Relaxed structures from a DFT study of these cases:
- N in place of one Co atom in the top plane of the ferromagnetic Co(0001) surface
- N in place of one Co atom 1.9 Å below the ferromagnetic Co(0001) surface
- N in place of one Co atom 4.0 Å below the ferromagnetic Co(0001) surface

They can include metastable forms, forms that only their symmetry keeps from distorting, and reference structures, such as a clean host or a free molecule. Many lattices were held, and may come from another functional. Learned potentials proposed many of the starting structures, and made any amorphous part.

A slab (53 Co and 1 N atoms, net moment 83.1 μB), relaxed in rev-vdW-DF2 with the first 18 atoms held:
54
Lattice="7.4199 0 0 -3.7099 6.4258 0 0 0 23.5" pbc="T T F"
Co 0 1.428 5.5
Co 2.473 1.428 5.5
Co 4.947 1.428 5.5
Co -1.237 3.57 5.5
Co 1.237 3.57 5.5
Co 3.71 3.57 5.5
Co -2.473 5.712 5.5
Co 0 5.712 5.5
Co 2.473 5.712 5.5
Co 1.237 0.714 7.497
Co 3.71 0.714 7.497
Co 6.183 0.714 7.497
Co 0 2.856 7.497
Co 2.473 2.856 7.497
Co 4.947 2.856 7.497
Co -1.237 4.998 7.497
Co 1.237 4.998 7.497
Co 3.71 4.998 7.497
Co -0.001 1.427 9.513
Co 2.47 1.429 9.514
Co 4.946 1.43 9.516
Co -1.236 3.57 9.514
Co 1.236 3.567 9.514
Co 3.712 3.571 9.516
Co -2.473 5.712 9.514
Co -0.003 5.71 9.518
Co 2.475 5.71 9.515
Co 1.235 0.714 11.5
Co 3.708 0.716 11.486
Co 6.18 0.712 11.488
Co -0.001 2.854 11.501
Co 2.478 2.858 11.501
Co 4.953 2.852 11.504
Co -1.238 4.997 11.495
Co 1.238 4.995 11.486
Co 3.71 5.004 11.504
Co -0.001 1.427 13.511
Co 2.461 1.43 13.502
Co 4.941 1.404 13.504
Co -1.204 3.579 13.534
Co 1.234 3.558 13.502
Co 3.7 3.564 13.517
Co -2.449 5.735 13.534
Co 0.014 5.719 13.482
Co 2.45 5.718 13.504
N -2.363 4.346 14.783
Co 3.676 0.661 15.429
Co 1.174 4.994 15.429
Co 6.144 0.69 15.463
Co 1.193 0.756 15.476
Co 4.906 2.7 15.519
Co 0.016 2.795 15.476
Co 2.426 2.828 15.477
Co 3.554 5.038 15.519

A slab (53 Co and 1 N atoms, net moment 83.9 μB), relaxed in rev-vdW-DF2 with the first 18 atoms held:
54
Lattice="7.4199 0 0 -3.7099 6.4258 0 0 0 23.5" pbc="T T F"
Co 0 1.428 5.5
Co 2.473 1.428 5.5
Co 4.947 1.428 5.5
Co -1.237 3.57 5.5
Co 1.237 3.57 5.5
Co 3.71 3.57 5.5
Co -2.473 5.712 5.5
Co 0 5.712 5.5
Co 2.473 5.712 5.5
Co 1.237 0.714 7.497
Co 3.71 0.714 7.497
Co 6.183 0.714 7.497
Co 0 2.856 7.497
Co 2.473 2.856 7.497
Co 4.947 2.856 7.497
Co -1.237 4.998 7.497
Co 1.237 4.998 7.497
Co 3.71 4.998 7.497
Co 0 1.428 9.521
Co 2.47 1.428 9.518
Co 4.945 1.427 9.509
Co -1.242 3.571 9.517
Co 1.234 3.569 9.504
Co 3.711 3.577 9.517
Co -2.47 5.718 9.513
Co 0.001 5.706 9.514
Co 2.481 5.712 9.516
Co 1.226 0.712 11.521
Co 3.708 0.708 11.483
Co 6.175 0.714 11.498
Co 4.939 2.842 11.496
Co -0.005 2.865 11.488
Co 2.476 2.864 11.484
Co -1.243 5.002 11.497
Co 1.259 4.999 11.489
Co 3.737 5.009 11.52
Co 4.9 1.391 13.526
Co -0.05 1.458 13.495
Co 2.469 1.468 13.469
Co -1.282 3.557 13.481
Co 1.231 3.568 13.501
Co 3.714 3.594 13.517
Co 0.042 5.655 13.452
Co 2.524 5.71 13.525
Co -2.367 5.74 13.622
Co 3.43 0.418 15.435
Co 4.843 2.71 15.446
Co 2.472 2.872 15.445
Co -0.13 3.04 15.43
Co 1.341 4.989 15.434
Co 6.079 0.71 15.47
Co 1.03 0.988 15.469
Co 3.864 5.002 15.507
N -1.878 5.82 15.558

A slab (53 Co and 1 N atoms, net moment 82.2 μB), relaxed in rev-vdW-DF2 with the first 18 atoms held:
54
Lattice="7.4199 0 0 -3.7099 6.4258 0 0 0 23.5" pbc="T T F"
Co 0 1.428 5.5
Co 2.473 1.428 5.5
Co 4.947 1.428 5.5
Co -1.237 3.57 5.5
Co 1.237 3.57 5.5
Co 3.71 3.57 5.5
Co -2.473 5.712 5.5
Co 0 5.712 5.5
Co 2.473 5.712 5.5
Co 1.237 0.714 7.497
Co 3.71 0.714 7.497
Co 6.183 0.714 7.497
Co 0 2.856 7.497
Co 2.473 2.856 7.497
Co 4.947 2.856 7.497
Co -1.237 4.998 7.497
Co 1.237 4.998 7.497
Co 3.71 4.998 7.497
Co 0.003 1.429 9.515
Co 2.473 1.426 9.511
Co 4.945 1.429 9.516
Co -1.236 3.569 9.513
Co 1.234 3.571 9.523
Co 3.711 3.571 9.511
Co -2.472 5.711 9.515
Co 0.001 5.712 9.513
Co 2.474 5.708 9.515
Co 1.237 0.707 11.504
Co 3.71 0.708 11.507
Co 6.188 0.711 11.487
Co -0.011 2.856 11.505
Co 2.474 2.856 11.483
Co 4.952 2.858 11.507
Co -1.235 4.997 11.479
Co 1.232 5.007 11.505
Co 3.715 5.001 11.504
Co 0.005 1.425 13.506
Co 2.472 1.435 13.5
Co 4.954 1.424 13.496
Co -1.239 3.597 13.541
Co 1.23 3.574 13.481
Co 3.703 3.567 13.5
Co -2.443 5.694 13.524
Co -0.025 5.7 13.541
Co 2.478 5.709 13.506
Co 1.234 0.671 15.415
Co 3.723 0.735 15.421
Co 6.198 0.705 15.439
Co 4.935 2.834 15.421
Co 3.746 5.022 15.415
Co -0.069 2.811 15.48
Co 2.492 2.845 15.5
Co 1.241 5.08 15.48
N 1.186 3.599 16.416

A slab (53 Co and 1 N atoms, net moment 82.4 μB), relaxed in rev-vdW-DF2 with the first 18 atoms held:
54
Lattice="7.4199 0 0 -3.7099 6.4258 0 0 0 23.5" pbc="T T F"
Co 0 1.428 5.5
Co 2.473 1.428 5.5
Co 4.947 1.428 5.5
Co -1.237 3.57 5.5
Co 1.237 3.57 5.5
Co 3.71 3.57 5.5
Co -2.473 5.712 5.5
Co 0 5.712 5.5
Co 2.473 5.712 5.5
Co 1.237 0.714 7.497
Co 3.71 0.714 7.497
Co 6.183 0.714 7.497
Co 0 2.856 7.497
Co 2.473 2.856 7.497
Co 4.947 2.856 7.497
Co -1.237 4.998 7.497
Co 1.237 4.998 7.497
Co 3.71 4.998 7.497
Co 0 1.427 9.492
Co 2.47 1.425 9.521
Co 4.949 1.425 9.521
Co -1.229 3.568 9.521
Co 1.229 3.568 9.521
Co 3.71 3.57 9.508
Co -2.47 5.716 9.519
Co 0 5.711 9.509
Co 2.47 5.716 9.519
Co 1.223 0.726 11.498
Co 3.71 0.71 11.484
Co 6.197 0.726 11.498
Co 0 2.827 11.519
Co 2.471 2.856 11.489
Co 4.949 2.856 11.489
Co -1.229 4.996 11.496
Co 1.23 4.996 11.496
Co 3.71 4.994 11.486
Co 2.498 1.442 13.488
Co 4.922 1.442 13.488
Co -1.217 3.56 13.507
Co 1.217 3.56 13.507
Co 3.71 3.555 13.494
Co -2.435 5.704 13.473
Co 0 5.703 13.523
Co 2.435 5.704 13.473
N 0 0.036 14.598
Co 2.484 2.868 15.437
Co 4.936 2.868 15.437
Co 3.71 0.733 15.457
Co 1.326 0.816 15.505
Co 6.094 0.815 15.505
Co 0 2.898 15.471
Co 3.71 4.915 15.535
Co -1.203 4.989 15.498
Co 1.203 4.989 15.498

A slab (53 Co and 1 N atoms, net moment 82.9 μB), relaxed in rev-vdW-DF2 with the first 18 atoms held:
54
Lattice="7.4199 0 0 -3.7099 6.4258 0 0 0 23.5" pbc="T T F"
Co 0 1.428 5.5
Co 2.473 1.428 5.5
Co 4.947 1.428 5.5
Co -1.237 3.57 5.5
Co 1.237 3.57 5.5
Co 3.71 3.57 5.5
Co -2.473 5.712 5.5
Co 0 5.712 5.5
Co 2.473 5.712 5.5
Co 1.237 0.714 7.497
Co 3.71 0.714 7.497
Co 6.183 0.714 7.497
Co 0 2.856 7.497
Co 2.473 2.856 7.497
Co 4.947 2.856 7.497
Co -1.237 4.998 7.497
Co 1.237 4.998 7.497
Co 3.71 4.998 7.497
Co -0.002 1.427 9.522
Co 2.463 1.43 9.529
Co 4.939 1.398 9.519
Co -1.191 3.552 9.502
Co 1.233 3.56 9.529
Co 3.685 3.555 9.515
Co 0.012 5.719 9.526
Co 2.444 5.72 9.519
Co -2.466 5.76 9.501
N -2.411 4.32 10.602
Co 1.208 0.729 11.527
Co 3.68 0.675 11.514
Co 6.155 0.697 11.511
Co -0.001 2.824 11.528
Co 2.434 2.833 11.528
Co 1.187 4.991 11.514
Co 4.931 2.789 11.581
Co 3.644 5.017 11.58
Co -0.04 1.405 13.549
Co 2.435 1.403 13.543
Co 1.196 3.55 13.543
Co -0.058 5.678 13.516
Co 4.91 1.391 13.552
Co 3.667 3.545 13.566
Co -1.269 3.551 13.555
Co -2.506 5.694 13.555
Co 2.423 5.699 13.552
Co 1.199 0.692 15.483
Co 3.668 0.682 15.477
Co 6.146 0.692 15.498
Co -0.038 2.834 15.483
Co 2.434 2.833 15.494
Co 4.911 2.831 15.491
Co -1.279 4.973 15.501
Co 1.188 4.978 15.477
Co 3.671 4.979 15.491

A slab (53 Co and 1 N atoms, net moment 83.8 μB), relaxed in rev-vdW-DF2 with the first 18 atoms held:
54
Lattice="7.4199 0 0 -3.7099 6.4258 0 0 0 23.5" pbc="T T F"
Co 0 1.428 5.5
Co 2.473 1.428 5.5
Co 4.947 1.428 5.5
Co -1.237 3.57 5.5
Co 1.237 3.57 5.5
Co 3.71 3.57 5.5
Co -2.473 5.712 5.5
Co 0 5.712 5.5
Co 2.473 5.712 5.5
Co 1.237 0.714 7.497
Co 3.71 0.714 7.497
Co 6.183 0.714 7.497
Co 0 2.856 7.497
Co 2.473 2.856 7.497
Co 4.947 2.856 7.497
Co -1.237 4.998 7.497
Co 1.237 4.998 7.497
Co 3.71 4.998 7.497
Co -0.001 1.427 9.506
Co 2.474 1.423 9.516
Co 4.945 1.413 9.504
Co -1.229 3.582 9.509
Co 1.233 3.573 9.516
Co 3.702 3.565 9.498
Co -2.459 5.712 9.509
Co 2.46 5.717 9.504
Co -0.029 5.695 9.553
Co 1.241 0.747 11.485
Co 3.715 0.698 11.503
Co 6.191 0.718 11.496
Co 0.031 2.843 11.485
Co 4.966 2.812 11.456
Co 2.469 2.853 11.486
Co 1.226 5.01 11.503
Co 3.682 5.037 11.456
N -2.374 4.341 12.437
Co 4.985 1.422 13.542
Co 0.039 1.451 13.543
Co 2.513 1.451 13.537
Co -1.14 3.573 13.548
Co 1.277 3.593 13.537
Co 3.718 3.574 13.534
Co 0.058 5.745 13.542
Co 2.487 5.748 13.542
Co -2.422 5.793 13.548
Co 1.278 0.749 15.5
Co 3.747 0.737 15.489
Co 6.223 0.737 15.493
Co 0.051 2.874 15.5
Co 2.515 2.88 15.496
Co 4.992 2.869 15.49
Co -1.189 5.025 15.501
Co 1.275 5.018 15.489
Co 3.744 5.031 15.49
